Relaxed crystal structures

Sr2NbVO6 (I4/m), relaxed in r2SCAN+U:
{"group": "I4/m", "cell": {"a": 5.546, "c": 8.082}, "sites": [["Sr", "4d", 0, 0.5, 0.25], ["V", "2a", 0, 0, 0], ["Nb", "2b", 0, 0, 0.5], ["O", "4e", 0, 0, 0.2546], ["O", "8h", 0.2851, 0.2137, 0]]}

SrLaNbVO6 (Pc), relaxed in r2SCAN+U:
{"group": "Pn", "cell": {"a": 5.636, "b": 5.684, "c": 7.991, "beta": 89.99}, "sites": [["La", "2a", 0.992, 0.787, 0.25], ["Sr", "2a", 0.0032, 0.7187, 0.7481], ["V", "2a", 0.4981, 0.75, -0.0023], ["Nb", "2a", -0.0019, 0.2514, -0.0012], ["O", "2a", 0.0611, 0.2314, 0.2423], ["O", "2a", 0.9198, 0.265, 0.7538], ["O", "2a", 0.7209, 0.0398, 0.0306], ["O", "2a", 0.2834, 0.4531, 0.9586], ["O", "2a", 0.7986, 0.5369, 0.0381], ["O", "2a", 0.2095, 0.9749, 0.9618]]}

CaYNbVO6 (Pc), relaxed in r2SCAN+U:
{"group": "Pn", "cell": {"a": 5.402, "b": 5.682, "c": 7.775, "beta": 90.8}, "sites": [["Y", "2a", 0.982, 0.8178, 0.25], ["Ca", "2a", 0.0171, 0.693, 0.7447], ["V", "2a", 0.5019, 0.7483, -0.0038], ["Nb", "2a", 0.0021, 0.2552, -0.0037], ["O", "2a", 0.1044, 0.2054, 0.2392], ["O", "2a", 0.8793, 0.292, 0.7529], ["O", "2a", 0.7097, 0.0543, 0.0452], ["O", "2a", 0.306, 0.436, 0.9393], ["O", "2a", 0.8251, 0.5506, 0.0576], ["O", "2a", 0.1974, 0.9676, 0.9347]]}

SrLaTaVO6 (Pc), relaxed in r2SCAN+U:
{"group": "Pn", "cell": {"a": 5.646, "b": 5.699, "c": 8.004, "beta": 90.01}, "sites": [["La", "2a", 0.993, 0.7884, 0.25], ["Sr", "2a", 0.0053, 0.7183, 0.7479], ["V", "2a", 0.4998, 0.7498, 0.9976], ["Ta", "2a", 0.9998, 0.2519, 0.9984], ["O", "2a", 0.0653, 0.2295, 0.2404], ["O", "2a", 0.9187, 0.2665, 0.7554], ["O", "2a", 0.7237, 0.0417, 0.0314], ["O", "2a", 0.2837, 0.4515, 0.9572], ["O", "2a", 0.8027, 0.536, 0.0394], ["O", "2a", 0.2092, 0.9763, 0.9596]]}

Sr2La2TaNbV2O12 (Pc), relaxed in r2SCAN+U:
{"group": "Pc", "cell": {"a": 9.786, "b": 5.691, "c": 9.786, "beta": 109.6}, "sites": [["La", "2a", 0.3712, 0.7878, 0.6212], ["La", "2a", 0.8746, 0.7876, 0.1226], ["Sr", "2a", 0.6307, 0.7186, 0.3771], ["Sr", "2a", 0.1289, 0.7185, 0.8766], ["V", "2a", 0.2522, 0.7494, 0.2489], ["V", "2a", 0.7524, 0.7504, 0.7491], ["Nb", "2a", 0.0015, 0.2515, 0.9995], ["Ta", "2a", 0.5022, 0.2517, 0.4994], ["O", "2a", 0.9116, 0.2307, 0.1528], ["O", "2a", 0.4136, 0.2302, 0.6532], ["O", "2a", 0.0855, 0.2655, 0.8385], ["O", "2a", 0.5826, 0.266, 0.3367], ["O", "2a", 0.3472, 0.0415, 0.378], ["O", "2a", 0.8475, 0.0399, 0.8767], ["O", "2a", 0.6649, 0.4516, 0.6207], ["O", "2a", 0.1641, 0.453, 0.1221], ["O", "2a", 0.3831, 0.5363, 0.4211], ["O", "2a", 0.8821, 0.5366, 0.9196], ["O", "2a", 0.6261, 0.9761, 0.5848], ["O", "2a", 0.126, 0.975, 0.0866]]}

Ca2La2TaNbV2O12 (Pc), relaxed in r2SCAN+U:
{"group": "Pc", "cell": {"a": 9.674, "b": 5.682, "c": 9.651, "beta": 109.89}, "sites": [["La", "2a", 0.37, 0.7932, 0.62], ["La", "2a", 0.8738, 0.7929, 0.1216], ["Ca", "2a", 0.6341, 0.6985, 0.3795], ["Ca", "2a", 0.1325, 0.6983, 0.879], ["V", "2a", 0.2516, 0.751, 0.2486], ["V", "2a", 0.7515, 0.7523, 0.7488], ["Nb", "2a", 0.0004, 0.2523, 1], ["Ta", "2a", 0.5013, 0.2522, 0.4999], ["O", "2a", 0.9258, 0.2259, 0.1675], ["O", "2a", 0.4279, 0.2253, 0.6677], ["O", "2a", 0.0831, 0.2807, 0.837], ["O", "2a", 0.5799, 0.2818, 0.3349], ["O", "2a", 0.3333, 0.0571, 0.3769], ["O", "2a", 0.8333, 0.0555, 0.8757], ["O", "2a", 0.6668, 0.4516, 0.6203], ["O", "2a", 0.1657, 0.4529, 0.122], ["O", "2a", 0.3787, 0.536, 0.4238], ["O", "2a", 0.8777, 0.5362, 0.9221], ["O", "2a", 0.6225, 0.9637, 0.5693], ["O", "2a", 0.1225, 0.9625, 0.0712]]}

NaYVWO6 (P21), relaxed in r2SCAN+U:
{"group": "P2_1", "cell": {"a": 5.348, "b": 5.544, "c": 7.799, "beta": 89.72}, "sites": [["Y", "2a", 0.7358, 0.068, 0.0003], ["Na", "2a", 0.7563, 0.9667, 0.5016], ["V", "2a", 0.2501, 0.0061, 0.7472], ["W", "2a", 0.76, 0.5038, 0.7366], ["O", "2a", 0.8557, 0.4683, 0.995], ["O", "2a", 0.6725, 0.5313, 0.5115], ["O", "2a", 0.4653, 0.3109, 0.8139], ["O", "2a", 0.0511, 0.6884, 0.7198], ["O", "2a", 0.5609, 0.785, 0.8154], ["O", "2a", 0.929, 0.2082, 0.7158]]}

NaYVWO6 (P21), relaxed in r2SCANh:
{"group": "P2_1", "cell": {"a": 5.331, "b": 5.522, "c": 7.776, "beta": 89.67}, "sites": [["Y", "2a", 0.7357, 0.068, 0.0002], ["Na", "2a", 0.7567, 0.9674, 0.5017], ["V", "2a", 0.2501, 0.0064, 0.7473], ["W", "2a", 0.7602, 0.5044, 0.736], ["O", "2a", 0.8548, 0.4695, 0.995], ["O", "2a", 0.6735, 0.5304, 0.5111], ["O", "2a", 0.4657, 0.3108, 0.8133], ["O", "2a", 0.0493, 0.691, 0.7195], ["O", "2a", 0.56, 0.7853, 0.8148], ["O", "2a", 0.931, 0.21, 0.7159]]}

Ca3LaTaV2WO12 (P21), relaxed in r2SCAN+U:
{"group": "P2_1", "cell": {"a": 9.568, "b": 5.607, "c": 9.526, "beta": 109.77}, "sites": [["La", "2a", 0.3648, 0.0409, 0.3727], ["Ca", "2a", 0.6379, 0.9492, 0.134], ["Ca", "2a", 0.8705, 0.0473, 0.8661], ["Ca", "2a", 0.1247, 0.9562, 0.6286], ["V", "2a", 0.2471, -0.002, -0.0033], ["V", "2a", 0.7535, 0.0003, 0.4982], ["W", "2a", 0.0055, 0.5021, 0.7543], ["Ta", "2a", 0.5009, 0.497, 0.2397], ["O", "2a", 0.9256, 0.4709, 0.9144], ["O", "2a", 0.0816, 0.5242, 0.5942], ["O", "2a", 0.4173, 0.4858, 0.4105], ["O", "2a", 0.5722, 0.531, 0.0741], ["O", "2a", 0.3267, 0.2919, 0.1269], ["O", "2a", 0.6634, 0.6963, 0.3683], ["O", "2a", 0.8396, 0.2982, 0.6264], ["O", "2a", 0.1734, 0.7099, 0.8774], ["O", "2a", 0.3698, 0.789, 0.1679], ["O", "2a", 0.6163, 0.2116, 0.3216], ["O", "2a", 0.8798, 0.7882, 0.6764], ["O", "2a", 0.1316, 0.2071, 0.8315]]}

LiYVWO6 (P21), relaxed in r2SCAN+U:
{"group": "P2_1", "cell": {"a": 5.265, "b": 5.543, "c": 7.746, "beta": 89.74}, "sites": [["Y", "2a", 0.7305, 0.07, -0.0022], ["Li", "2a", 0.7255, 1.1081, 0.4979], ["V", "2a", 0.248, 0.0088, 0.7457], ["W", "2a", 0.759, 0.5062, 0.7326], ["O", "2a", 0.8602, 0.4688, 0.9927], ["O", "2a", 0.6407, 0.516, 0.511], ["O", "2a", 0.463, 0.31, 0.819], ["O", "2a", 0.0592, 0.6794, 0.7076], ["O", "2a", 0.5609, 0.7828, 0.8134], ["O", "2a", 0.916, 0.2011, 0.7069]]}

LiYVWO6 (P42/n), relaxed in r2SCAN+U:
{"group": "P4_2/n", "origin": 2, "cell": {"a": 7.561, "c": 7.589}, "sites": [["Y", "4e", 0.25, 0.75, 0.78], ["Li", "2a", 0.75, 0.75, 0.75], ["Li", "2b", 0.25, 0.25, 0.75], ["V", "4c", 0, 0.5, 0.5], ["W", "4d", 0, 0, 0.5], ["O", "8g", 0.9476, 0.5581, 0.2516], ["O", "8g", 0.7626, 0.9611, 0.577], ["O", "8g", 0.7527, 0.0705, 0.9646]]}

LiYVWO6 (R3), relaxed in r2SCAN+U:
{"group": "R3", "cell": {"a": 5.385, "c": 13.613}, "sites": [["W", "3a", 0, 0, 0.012], ["V", "3a", 0, 0, 0.5089], ["Y", "3a", 0, 0, 0.285], ["Li", "3a", 0, 0, 0.8026], ["O", "9b", 0.4115, 0.0264, 0.2544], ["O", "9b", 0.5989, 0.9948, 0.7497]]}
